Relaxed structures from a DFT study of one HF molecule in densified amorphous SiO2

They can include metastable forms, forms that only their symmetry keeps from distorting, and reference structures, such as a clean host or a free molecule. Many lattices were held, and may come from another functional. Learned potentials proposed many of the starting structures, and made any amorphous part.

A cell of the film with one added HF (1 F, 1 H, 80 O and 40 Si atoms), relaxed in r2SCAN+rVV10:
122
Lattice="11.391 0.0781 -0.3964 0.078 11.807 0.0343 -0.3978 0.0346 11.3801" pbc="T T T"
Si 10.934 3.836 -0.192
Si 6.999 1.068 -0.134
Si 2.336 4.976 0.104
O 3.02 8.915 0.131
Si 4.129 0.892 0.158
Si 6.603 4.024 0.221
O 7.708 5.226 0.226
F 5.087 6.65 0.155
O 11.234 2.31 0.29
O 7.351 2.588 0.315
Si 10.64 10.672 0.375
Si 4.439 9.604 0.53
O 4.025 11.168 0.648
O 0.849 10.346 0.718
H 5.683 6.558 0.902
O 2.233 6.339 0.974
O 9.857 9.406 0.994
O 2.968 3.863 1.073
O 7.121 11.781 1.105
O 10.435 4.616 1.157
O 10.16 0.125 1.269
O 4.363 1.775 1.5
O 5.598 4.116 1.495
Si 10.759 1.568 1.653
Si 4.231 3.335 1.904
O 5.036 9.02 1.924
O 8.764 7.416 2.203
O 9.646 2.486 2.4
O 6.288 6.684 2.415
Si 9.238 8.949 2.411
Si 2.293 6.789 2.529
Si 9.774 4.099 2.551
Si 7.1 11.303 2.649
O 8.335 4.817 2.742
O 1.256 8.031 2.699
O 7.973 9.917 2.804
Si 7.82 6.332 2.934
Si 5.228 7.828 2.987
O 0.607 1.304 3.06
O 3.776 7.163 3.071
O 5.583 11.168 3.236
O 2.967 0.296 3.405
O 7.727 0.699 3.438
O 3.923 3.588 3.464
O 1.986 5.508 3.479
O 10.427 8.921 3.53
O 10.696 4.424 3.84
O 0.934 10.563 3.772
Si 0.659 8.969 3.897
Si 1.44 0.259 3.954
Si 4.262 11.326 4.157
Si 2.892 4.474 4.355
O 5.859 8.247 4.43
O 7.853 6.578 4.524
O 3.599 9.91 4.656
Si 7.964 0.73 5.022
O 1.771 3.51 5.008
O 1.474 8.423 5.208
O 9.459 0.228 5.344
O 4.541 0.354 5.464
O 1.41 0.696 5.516
Si 0.253 3.866 5.455
O 3.769 5.213 5.488
Si 6.84 7.417 5.456
O 7.631 2.172 5.676
O 7.083 11.41 5.737
O 11.059 2.6 5.755
Si 2.753 9.185 5.847
O 5.988 6.377 6.324
O 10.028 7.082 6.313
O 7.734 8.374 6.419
O 5.719 3.746 6.495
O 0.384 5.069 6.537
O 10.046 9.721 6.527
Si 4.954 5.171 6.586
O 3.848 8.259 6.642
Si 5.739 11.733 6.586
Si 0.606 1.347 6.77
Si 9.926 11.306 6.775
Si 9.276 8.365 6.946
Si 6.721 2.581 6.969
O 2.105 10.19 6.955
Si 10.677 5.818 7.096
O 5.335 10.373 7.322
O 9.571 4.675 7.42
O -0.158 0.134 7.532
O 5.942 1.234 7.471
Si 4.66 8.996 7.85
O 8.823 11.604 7.925
O 1.415 2.042 8.001
O 4.363 5.359 8.074
O 7.647 3.089 8.189
O 3.111 0.206 8.443
Si 2.472 10.557 8.494
O 9.416 8.246 8.573
O 3.668 2.932 8.748
Si 8.627 4.267 8.662
O 5.758 8.153 8.652
O -0.147 6.305 8.909
O 3.547 9.437 8.932
Si 2.673 1.687 8.96
O 7.765 5.593 9.076
Si 4.036 4.405 9.327
Si 8.416 11.255 9.444
Si 10.475 7.415 9.517
O 7.383 10.033 9.495
O 1.324 10.403 9.618
O 9.463 3.806 9.974
Si 6.417 8.845 9.976
O 7.668 0.728 10.11
O 2.826 5.101 10.142
O 5.341 4.173 10.249
O 9.775 10.895 10.229
Si 7.965 6.301 10.532
O 2.518 1.483 10.588
O 9.568 6.635 10.629
O 0.203 8.239 10.618
O 5.093 1.052 10.651
O 7.213 7.697 10.75
O 5.291 9.497 10.913
O 0.473 4.509 11.041
Si 1.188 9.476 10.959

A cell of the film with one added HF (1 F, 1 H, 80 O and 40 Si atoms), relaxed in r2SCAN+rVV10:
122
Lattice="11.391 0.0781 -0.3964 0.078 11.807 0.0343 -0.3978 0.0346 11.3801" pbc="T T T"
Si 6.97 1.051 -0.165
Si 10.95 3.836 -0.196
Si 2.347 5.015 0.096
O 3.028 8.882 0.084
Si 4.097 0.869 0.165
O 7.323 2.58 0.242
O 11.255 2.312 0.284
Si 6.605 4.03 0.267
O 7.747 5.181 0.25
Si 10.66 10.667 0.365
Si 4.424 9.593 0.531
O 0.864 10.316 0.688
O 3.998 11.149 0.667
O 3.089 3.889 0.951
O 2.273 6.353 0.993
O 9.862 9.41 0.984
O 7.117 11.791 1.095
O 10.461 4.619 1.152
O 10.198 0.121 1.265
O 4.339 1.757 1.501
Si 10.78 1.57 1.65
O 5.655 4.059 1.58
Si 4.25 3.319 1.901
O 5.006 8.97 1.908
O 8.764 7.424 2.206
O 9.66 2.491 2.383
O 6.299 6.639 2.426
Si 9.246 8.953 2.404
Si 9.791 4.104 2.548
Si 2.303 6.796 2.557
Si 7.109 11.315 2.64
O 8.36 4.821 2.748
O 1.277 8.046 2.7
O 7.992 9.938 2.797
Si 7.82 6.331 2.936
Si 5.252 7.773 2.961
O 0.62 1.319 3.068
O 3.789 7.125 3.098
O 5.588 11.162 3.215
O 2.971 0.304 3.411
O 7.732 0.723 3.422
O 3.856 3.575 3.436
O 1.958 5.506 3.482
O 10.44 8.926 3.52
O 10.711 4.422 3.84
O 0.938 10.575 3.783
Si 0.67 8.979 3.902
Si 1.448 0.27 3.967
Si 4.269 11.315 4.143
Si 2.871 4.475 4.359
O 5.874 8.242 4.404
O 7.879 6.578 4.531
O 3.598 9.904 4.628
Si 7.987 0.752 5.006
O 1.765 3.518 5.041
O 1.488 8.42 5.205
O 9.475 0.231 5.335
Si 6.849 7.421 5.44
O 4.548 0.336 5.455
O 1.412 0.71 5.53
Si 0.241 3.864 5.472
O 3.776 5.205 5.475
O 7.665 2.187 5.686
O 7.102 11.434 5.707
O 11.04 2.592 5.754
Si 2.773 9.181 5.838
O 5.993 6.381 6.314
O 10.029 7.081 6.326
O 7.734 8.38 6.413
O 5.729 3.749 6.482
O 10.055 9.716 6.508
O 0.357 5.05 6.573
Si 4.965 5.174 6.568
O 3.908 8.298 6.617
Si 5.763 11.742 6.564
Si 0.594 1.353 6.78
Si 9.927 11.298 6.767
Si 9.275 8.37 6.941
O 2.129 10.197 6.936
Si 6.733 2.589 6.965
Si 10.621 5.792 7.104
O 5.417 10.382 7.317
O 5.941 1.247 7.449
O 9.492 4.65 7.363
O -0.164 0.135 7.541
Si 4.693 9.029 7.837
O 8.81 11.565 7.913
O 1.381 2.076 8.017
O 4.374 5.347 8.064
O 7.612 3.088 8.226
O 3.075 0.247 8.417
F 2.082 7.321 8.456
Si 2.482 10.572 8.473
O 11.106 6.279 8.574
O 9.409 8.262 8.571
Si 8.615 4.265 8.663
O 5.757 8.152 8.654
O 3.615 2.968 8.845
O 3.623 9.537 8.925
Si 2.627 1.699 8.985
H 2.276 6.573 9.005
O 7.77 5.592 9.101
Si 4.021 4.449 9.344
Si 8.417 11.231 9.44
Si 10.43 7.408 9.531
O 7.416 9.984 9.543
O 1.329 10.376 9.585
O 9.5 3.817 9.951
Si 6.406 8.827 9.989
O 7.629 0.698 10.076
O 2.799 5.269 10.089
O 9.788 10.917 10.224
O 5.263 4.306 10.354
O 5.053 1.028 10.645
O 2.471 1.445 10.606
Si 7.944 6.289 10.566
O 0.198 8.204 10.605
O 9.523 6.69 10.682
O 7.106 7.633 10.785
Si 1.189 9.444 10.918
O 5.282 9.482 10.923
O 0.501 4.51 11.053

A cell of the film with one added HF (1 F, 1 H, 80 O and 40 Si atoms), relaxed in r2SCAN+rVV10:
122
Lattice="11.391 0.0781 -0.3964 0.078 11.807 0.0343 -0.3978 0.0346 11.3801" pbc="T T T"
Si 10.921 3.953 -0.159
Si 7.014 1.077 -0.139
Si 4.138 0.887 0.146
Si 2.354 5.003 0.122
O 3.014 8.918 0.119
Si 6.599 4.054 0.237
O 7.72 5.238 0.243
O 11.256 2.402 0.302
O 7.337 2.608 0.298
Si 10.638 10.657 0.367
Si 4.433 9.603 0.527
O 4.035 11.167 0.647
O 0.851 10.365 0.691
O 2.337 6.361 1
O 2.942 3.837 1.055
O 9.898 9.415 1.067
O 7.139 11.798 1.11
O 10.165 0.179 1.17
O 10.447 4.676 1.215
O 4.367 1.77 1.486
O 5.567 4.124 1.487
Si 10.76 1.592 1.643
Si 4.214 3.325 1.894
O 5.032 8.978 1.897
O 8.735 7.422 2.213
O 9.653 2.508 2.388
O 6.265 6.637 2.448
Si 9.232 8.941 2.452
Si 9.763 4.12 2.587
Si 2.306 6.8 2.562
O 1.233 8.014 2.698
Si 7.108 11.317 2.653
O 8.317 4.811 2.759
O 7.985 9.937 2.824
Si 7.789 6.329 2.943
O 0.615 1.292 3.02
Si 5.241 7.797 2.976
O 3.763 7.195 3.14
O 5.585 11.159 3.215
O 2.969 0.272 3.359
O 7.717 0.718 3.452
O 3.897 3.566 3.452
O 1.981 5.499 3.477
O 10.414 8.892 3.579
O 0.912 10.551 3.734
Si 1.445 0.239 3.912
O 10.677 4.426 3.881
Si 0.641 8.957 3.898
Si 4.265 11.322 4.134
Si 2.882 4.459 4.353
O 5.875 8.26 4.416
O 7.868 6.578 4.536
O 3.599 9.912 4.636
Si 7.966 0.727 5.038
O 1.757 3.507 5.009
O 1.472 8.425 5.201
O 9.457 0.208 5.338
O 4.54 0.359 5.439
Si 6.84 7.42 5.448
O 1.431 0.693 5.461
Si 0.246 3.853 5.48
O 3.772 5.189 5.479
O 7.649 2.165 5.711
O 11.06 2.57 5.749
O 7.078 11.409 5.743
Si 2.759 9.183 5.825
O 5.978 6.379 6.311
O 10.016 7.063 6.327
O 7.727 8.372 6.424
O 5.731 3.746 6.511
O 10.049 9.702 6.525
O 0.379 5.046 6.573
Si 4.955 5.167 6.578
O 3.847 8.244 6.61
Si 5.724 11.733 6.574
Si 0.635 1.322 6.732
Si 9.951 11.291 6.767
Si 9.268 8.356 6.947
O 2.128 10.2 6.93
Si 6.725 2.575 6.992
Si 10.662 5.804 7.115
O 5.306 10.37 7.295
O 9.56 4.656 7.442
O -0.102 0.079 7.459
O 5.927 1.23 7.47
Si 4.648 8.984 7.821
O 1.493 2.033 7.913
O 8.857 11.601 7.923
O 4.343 5.357 8.06
O 7.631 3.083 8.23
O 3.128 0.184 8.468
Si 2.471 10.543 8.479
O 5.75 8.145 8.624
O 9.403 8.245 8.577
Si 8.611 4.272 8.686
O 3.673 2.936 8.801
O -0.167 6.3 8.925
O 3.534 9.406 8.908
Si 2.678 1.673 8.953
O 7.752 5.606 9.082
Si 4.038 4.422 9.331
F 10.978 1.318 9.419
O 7.329 10.065 9.446
Si 8.418 11.248 9.43
Si 10.46 7.421 9.525
O 1.313 10.372 9.586
Si 6.401 8.857 9.941
O 9.447 3.865 10.023
O 7.701 0.728 10.121
O 2.859 5.154 10.17
O 9.72 10.762 10.235
H 11.01 1.656 10.312
O 5.348 4.263 10.26
Si 7.947 6.316 10.539
O 5.107 1.044 10.644
O 2.516 1.47 10.585
O 9.549 6.655 10.646
O 0.199 8.226 10.635
O 7.175 7.704 10.732
Si 1.181 9.475 10.942
O 5.261 9.466 10.887
O 0.465 4.606 11.069

A cell of the film with one added HF (1 F, 1 H, 80 O and 40 Si atoms), relaxed in r2SCAN+rVV10:
122
Lattice="11.391 0.0781 -0.3964 0.078 11.807 0.0343 -0.3978 0.0346 11.3801" pbc="T T T"
Si 6.992 1.071 -0.151
Si 10.937 3.837 -0.2
Si 2.339 4.986 0.118
O 3.027 8.899 0.086
Si 4.116 0.885 0.179
O 11.226 2.303 0.262
O 7.329 2.594 0.289
Si 6.597 4.041 0.258
O 7.732 5.203 0.258
Si 10.659 10.661 0.364
Si 4.426 9.605 0.522
O 0.86 10.306 0.677
O 4.008 11.162 0.676
O 2.264 6.346 0.997
O 9.867 9.402 0.985
O 2.982 3.861 1.064
O 7.158 11.794 1.094
O 10.453 4.608 1.158
O 10.205 0.109 1.275
O 4.362 1.77 1.515
O 5.598 4.103 1.535
Si 10.774 1.57 1.636
Si 4.226 3.329 1.922
O 5.034 8.969 1.883
O 8.782 7.419 2.229
O 9.655 2.477 2.385
O 6.313 6.642 2.419
Si 9.251 8.952 2.408
Si 9.786 4.09 2.552
Si 2.316 6.787 2.553
Si 7.131 11.323 2.638
O 1.302 8.05 2.72
O 8.356 4.81 2.754
O 8.004 9.94 2.804
Si 7.826 6.324 2.942
Si 5.266 7.777 2.946
O 0.634 1.339 3.037
O 3.802 7.133 3.086
O 5.603 11.174 3.192
O 2.988 0.333 3.389
O 7.73 0.725 3.443
O 3.889 3.577 3.476
O 1.971 5.515 3.5
O 10.455 8.946 3.52
O 0.963 10.597 3.746
O 10.705 4.403 3.847
Si 1.462 0.299 3.937
Si 0.678 9.012 3.875
Si 4.287 11.341 4.11
Si 2.877 4.475 4.375
O 5.88 8.243 4.395
O 7.873 6.566 4.538
O 3.62 9.911 4.561
Si 7.975 0.744 5.028
O 1.762 3.522 5.049
O 1.48 8.491 5.227
O 9.465 0.221 5.34
O 4.548 0.332 5.443
Si 6.842 7.415 5.439
O 1.417 0.724 5.497
Si 0.236 3.857 5.483
O 3.761 5.22 5.496
O 7.654 2.176 5.712
O 7.09 11.421 5.73
O 11.051 2.583 5.777
Si 2.824 9.246 5.804
O 5.981 6.384 6.315
O 9.994 7.058 6.341
O 7.718 8.378 6.418
O 5.714 3.749 6.483
O 10.038 9.699 6.507
O 0.333 5.051 6.579
Si 4.954 5.177 6.583
O 3.901 8.294 6.578
Si 5.744 11.737 6.574
H 0.924 8.018 6.747
Si 0.613 1.334 6.771
Si 9.93 11.285 6.765
O 2.221 10.298 6.886
Si 6.711 2.589 6.982
Si 9.255 8.357 6.958
Si 10.589 5.766 7.123
O 5.361 10.386 7.332
O 9.457 4.62 7.353
O -0.142 0.1 7.511
O 5.918 1.242 7.458
F 1.062 7.908 7.684
Si 4.679 9.001 7.825
O 8.827 11.578 7.918
O 1.426 2.014 8.008
O 4.366 5.358 8.075
O 7.574 3.095 8.249
O 3.143 0.207 8.493
Si 2.496 10.559 8.47
O 11.047 6.218 8.61
O 5.769 8.155 8.635
O 9.401 8.255 8.584
Si 8.59 4.268 8.67
O 3.646 2.953 8.812
O 3.547 9.413 8.892
Si 2.672 1.682 8.992
O 7.774 5.615 9.106
Si 4.028 4.437 9.348
Si 8.418 11.249 9.441
Si 10.426 7.395 9.539
O 7.406 10.009 9.526
O 1.327 10.383 9.572
O 9.476 3.822 9.957
Si 6.402 8.844 9.973
O 7.646 0.724 10.081
O 2.847 5.179 10.172
O 9.781 10.914 10.227
O 5.32 4.265 10.299
O 2.498 1.476 10.618
Si 7.937 6.309 10.576
O 0.214 8.192 10.578
O 5.075 1.038 10.663
O 9.512 6.716 10.711
O 7.095 7.657 10.784
Si 1.188 9.442 10.903
O 5.258 9.511 10.878
O 0.485 4.509 11.056

A cell of the film with one added HF (1 F, 1 H, 80 O and 40 Si atoms), relaxed in r2SCAN+rVV10:
122
Lattice="11.391 0.0781 -0.3964 0.078 11.807 0.0343 -0.3978 0.0346 11.3801" pbc="T T T"
Si 6.994 1.084 -0.174
Si 10.968 3.854 -0.146
Si 4.134 0.91 0.127
Si 2.333 4.992 0.073
O 3.01 8.937 0.115
Si 6.607 4.055 0.216
O 7.745 5.223 0.221
O 7.319 2.6 0.296
O 11.343 2.356 0.363
Si 10.664 10.749 0.363
Si 4.435 9.619 0.508
O 4.042 11.183 0.608
O 0.881 10.456 0.713
O 2.956 3.859 1.025
O 2.258 6.348 0.96
O 9.898 9.469 0.973
O 7.112 11.783 1.055
O 10.514 4.676 1.191
O 10.159 0.19 1.26
O 4.372 1.787 1.469
O 5.577 4.148 1.468
Si 10.78 1.612 1.688
Si 4.22 3.346 1.871
O 5.013 9.032 1.9
O 8.789 7.454 2.116
O 9.659 2.548 2.399
O 6.298 6.7 2.374
Si 9.259 8.981 2.368
Si 2.299 6.793 2.521
Si 9.817 4.156 2.568
Si 7.099 11.306 2.601
O 8.377 4.88 2.736
O 1.266 8.04 2.684
Si 7.823 6.388 2.835
O 7.969 9.916 2.754
Si 5.239 7.816 2.928
O 3.785 7.161 3.047
O 0.588 1.318 3.128
O 5.582 11.189 3.197
O 2.965 0.318 3.406
O 7.761 0.677 3.388
O 3.904 3.581 3.429
O 1.995 5.514 3.472
O 10.433 8.928 3.505
O 10.749 4.477 3.843
O 0.943 10.572 3.78
Si 0.667 8.977 3.885
Si 1.447 0.269 3.982
Si 4.274 11.35 4.14
Si 2.904 4.475 4.344
O 5.853 8.276 4.38
O 7.884 6.673 4.45
O 3.607 9.939 4.647
Si 7.986 0.682 4.975
O 1.79 3.527 5.026
H 8.336 5.391 5.17
O 1.488 8.428 5.192
O 9.473 0.159 5.307
O 4.566 0.38 5.443
Si 6.832 7.476 5.412
O 1.424 0.701 5.544
Si 0.272 3.901 5.474
O 3.821 5.201 5.455
O 7.647 2.113 5.622
F 8.5 4.562 5.627
O 7.086 11.375 5.686
O 11.065 2.627 5.751
Si 2.764 9.201 5.83
O 6.03 6.379 6.257
O 9.937 6.979 6.392
O 7.736 8.403 6.391
O 5.771 3.748 6.511
O 0.436 5.115 6.545
O 10.088 9.669 6.519
Si 5.003 5.169 6.556
O 3.871 8.286 6.622
Si 5.771 11.756 6.558
Si 0.591 1.364 6.775
Si 9.937 11.261 6.752
Si 6.806 2.587 6.927
O 2.108 10.196 6.943
Si 9.267 8.341 6.957
Si 10.782 5.829 7.186
O 5.351 10.41 7.314
O 6.003 1.248 7.444
O -0.177 0.142 7.524
O 9.921 4.598 7.756
Si 4.675 9.033 7.828
O 8.812 11.539 7.889
O 1.395 2.06 8.01
O 4.388 5.38 8.036
O 7.782 3.059 8.122
O 3.111 0.236 8.416
Si 2.482 10.581 8.475
O 5.781 8.179 8.61
O 9.395 8.276 8.589
Si 8.722 4.205 8.734
O 3.653 2.969 8.756
Si 2.666 1.71 8.948
O 0.002 6.509 8.891
O 3.565 9.469 8.915
O 7.814 5.533 9.053
Si 4.05 4.445 9.301
Si 8.424 11.27 9.43
Si 10.496 7.484 9.523
O 7.397 10.043 9.552
O 1.334 10.428 9.599
Si 6.432 8.834 9.955
O 7.663 0.756 10.064
O 9.392 3.729 10.137
O 2.869 5.177 10.142
O 5.354 4.258 10.236
O 9.796 10.965 10.216
Si 7.995 6.271 10.498
O 5.088 1.069 10.606
O 2.511 1.493 10.572
O 9.596 6.626 10.586
O 7.198 7.646 10.694
O 0.146 8.339 10.695
O 5.276 9.419 10.898
O 0.468 4.538 10.988
Si 1.185 9.544 10.965

A cell of the film with one added HF (1 F, 1 H, 80 O and 40 Si atoms), relaxed in r2SCAN+rVV10:
122
Lattice="11.391 0.0781 -0.3964 0.078 11.807 0.0343 -0.3978 0.0346 11.3801" pbc="T T T"
Si 6.964 1.072 -0.154
Si 10.94 3.816 -0.179
Si 2.328 4.975 0.128
O 3.013 8.889 0.134
Si 4.111 0.868 0.182
O 11.252 2.288 0.284
O 7.309 2.597 0.265
Si 6.582 4.044 0.254
O 7.723 5.204 0.267
Si 10.609 10.649 0.337
Si 4.428 9.584 0.545
O 0.812 10.289 0.714
O 4.017 11.144 0.675
O 9.756 9.404 0.902
O 2.258 6.331 1.006
O 2.97 3.836 1.057
O 7.084 11.812 1.103
O 10.154 0.096 1.242
O 10.451 4.594 1.172
O 4.363 1.754 1.514
O 5.582 4.097 1.528
Si 10.728 1.546 1.633
Si 4.216 3.311 1.92
O 5.033 8.961 1.91
O 8.733 7.447 2.206
O 9.558 2.451 2.299
Si 9.181 8.991 2.357
Si 9.75 4.049 2.541
O 6.282 6.623 2.462
Si 2.276 6.778 2.568
Si 7.053 11.324 2.641
O 1.252 8.036 2.694
O 8.353 4.824 2.763
O 7.907 9.933 2.765
Si 7.818 6.336 2.941
Si 5.234 7.766 2.977
O 0.539 1.313 3.092
O 3.758 7.151 3.108
O 5.535 11.18 3.218
O 2.944 0.356 3.417
O 7.686 0.705 3.449
O 10.382 9.13 3.443
O 3.887 3.549 3.475
O 1.97 5.473 3.485
O 0.976 10.568 3.725
O 10.668 4.201 3.85
Si 0.621 8.987 3.865
Si 1.413 0.271 3.954
F 10.942 6.746 3.96
Si 4.228 11.355 4.155
Si 2.865 4.441 4.369
O 5.849 8.23 4.429
O 7.887 6.588 4.541
O 3.573 9.941 4.656
H 10.529 6.92 4.808
Si 7.942 0.712 5.03
O 1.762 3.474 5.048
O 1.417 8.481 5.211
O 9.437 0.196 5.34
Si 6.824 7.395 5.448
O 4.524 0.366 5.47
O 1.38 0.666 5.529
Si 0.232 3.783 5.481
O 3.752 5.182 5.493
O 7.625 2.147 5.711
O 7.056 11.39 5.735
O 11.046 2.55 5.839
Si 2.72 9.212 5.836
O 5.974 6.348 6.314
O 10.031 7.055 6.328
O 7.712 8.339 6.44
O 5.701 3.72 6.519
O 0.325 5.016 6.546
O 10.022 9.686 6.53
Si 4.937 5.147 6.587
O 3.811 8.259 6.614
Si 5.714 11.718 6.585
Si 0.599 1.29 6.809
Si 9.898 11.276 6.771
Si 6.702 2.554 6.994
Si 9.245 8.346 6.966
O 2.106 10.213 6.971
Si 10.642 5.752 7.131
O 5.307 10.357 7.318
O 9.501 4.65 7.424
O 5.92 1.208 7.487
O -0.184 0.081 7.555
Si 4.633 8.973 7.827
O 8.775 11.573 7.903
O 1.422 1.977 8.034
O 4.331 5.346 8.07
O 7.607 3.06 8.233
O 3.141 0.181 8.498
Si 2.477 10.542 8.515
O 5.741 8.138 8.63
O 9.401 8.202 8.58
Si 8.591 4.238 8.697
O 3.636 2.938 8.83
O -0.191 6.247 8.934
O 3.528 9.392 8.927
Si 2.673 1.657 9.008
O 7.746 5.571 9.111
Si 4.01 4.429 9.351
Si 8.393 11.24 9.432
Si 10.454 7.381 9.538
O 7.382 9.997 9.508
O 1.325 10.386 9.634
O 9.469 3.791 9.983
Si 6.39 8.824 9.963
O 7.632 0.706 10.098
O 2.829 5.172 10.175
O 9.779 10.91 10.183
O 5.311 4.283 10.292
O 5.053 1.039 10.642
O 2.483 1.447 10.629
Si 7.94 6.284 10.566
O 0.21 8.197 10.598
O 9.538 6.642 10.663
O 7.13 7.649 10.752
O 5.254 9.462 10.897
Si 1.179 9.442 10.96
O 0.47 4.509 11.051

A cell of the film with one added HF (1 F, 1 H, 80 O and 40 Si atoms), relaxed in r2SCAN+rVV10:
122
Lattice="11.6422 0.1301 0.0149 0.13 11.452 -0.1312 0.0149 -0.1336 11.8548" pbc="T T T"
O 8.438 1.721 0
Si 2.74 4.292 -0.01
Si 9.201 5.984 0.116
O 0.251 7.189 0.158
Si 2.783 1.467 0.295
Si 11.307 3.607 0.264
O 7.636 5.661 0.347
O 10.412 11.385 0.538
O 4.052 0.522 0.592
O 3.131 5.691 0.714
Si 5.675 11.437 0.737
O 3.179 2.959 0.821
Si 6.724 4.48 1.006
Si 3.61 7.228 0.95
O 1.499 0.912 1.096
O 5.222 7.37 1.082
Si 6.328 8.545 1.279
Si 7.868 1.848 1.509
O 9.693 6.775 1.452
O 5.616 10.006 1.528
O 6.46 1.059 1.663
O 7.713 3.425 1.738
Si 11.278 7.061 1.665
O 11.236 3.294 1.857
Si 10.142 11.48 2.115
O 5.749 4.833 2.263
O 0.324 5.612 2.27
O 2.972 7.817 2.322
O 2.328 10.349 2.405
O 9.019 1.295 2.502
Si 1.35 0.25 2.55
O 7.226 8.118 2.555
O 11.493 8.2 2.775
O 9.407 10.211 2.781
O 11.59 11.526 2.809
Si 11.413 4.422 3.026
Si 2.792 9.095 3.304
O 1.86 1.312 3.664
Si 5.931 4.345 3.815
O 10.026 4.662 3.805
O 0.983 3.823 3.972
O 5.848 2.739 4.094
Si 7.629 7.956 4.117
O 4.144 9.549 4.061
O 7.392 4.768 4.332
O 8.843 6.902 4.354
Si 0.157 8.229 4.356
O 1.674 8.786 4.437
Si 9.392 10.173 4.414
O 11.028 2.107 4.573
Si 0.969 2.329 4.563
O 4.719 5.028 4.625
Si 8.858 5.314 4.705
O 8.061 9.366 4.783
O 5.416 0.254 4.894
O 6.402 7.478 5.027
O 10.716 9.407 4.951
O 9.168 0.232 5.108
O 0.108 6.858 5.241
Si 4.551 10.532 5.283
Si 5.495 1.806 5.366
O 2.32 5.474 5.647
Si 10.216 1.303 5.705
Si 3.89 5.68 5.828
O 4.053 7.297 5.897
O 3.229 11.283 5.895
O 4.063 2.261 5.977
O 1.553 2.207 6.051
O 9.096 4.964 6.278
Si 5.483 7.965 6.258
Si 1.062 6.173 6.372
O 5.31 9.566 6.354
O 11.37 0.483 6.479
Si 2.845 1.366 6.523
O 6.482 1.956 6.619
O 9.473 2.362 6.648
O 0.34 4.96 7.145
O 4.443 5.139 7.269
Si 9.121 3.767 7.379
O 1.513 7.262 7.483
O 0.605 9.673 7.593
O 5.982 7.261 7.652
Si 11.37 11.133 7.73
O 9.774 10.729 7.773
O 2.711 1.292 8.14
Si 6.795 2.207 8.184
O 7.727 3.539 8.151
Si 5.075 6.123 8.408
F 4.92 0.045 8.491
Si 1.215 8.494 8.482
H 4.087 0.494 8.62
O 10.164 4.053 8.578
Si 0.067 4.377 8.626
O 7.594 0.898 8.682
Si 8.651 11.089 8.899
O 0.303 0.509 8.979
O 0.985 3.096 8.992
Si 1.505 1.581 9.217
O 5.574 2.609 9.203
O 3.9 6.856 9.24
O 2.567 9.039 9.206
O 7.736 9.805 9.33
O 5.843 5.21 9.493
O 11.735 8.237 9.614
O 0.273 5.543 9.73
Si 3.746 8.267 10.009
O 5.179 9.019 9.989
O 9.578 0.069 10.158
Si 5.235 3.866 10.181
O 3.624 4.052 10.447
Si 11.303 6.971 10.511
Si 6.622 9.575 10.49
O 2.301 1.364 10.608
O 9.68 6.771 10.695
O 6.393 11.036 11.159
O 11.002 2.096 11.307
Si 9.871 0.931 11.442
O 3.215 8.003 11.52
O 5.92 3.675 11.642
O 1.135 3.957 11.698
O 7.145 8.587 11.708
O 10.111 4.5 11.798
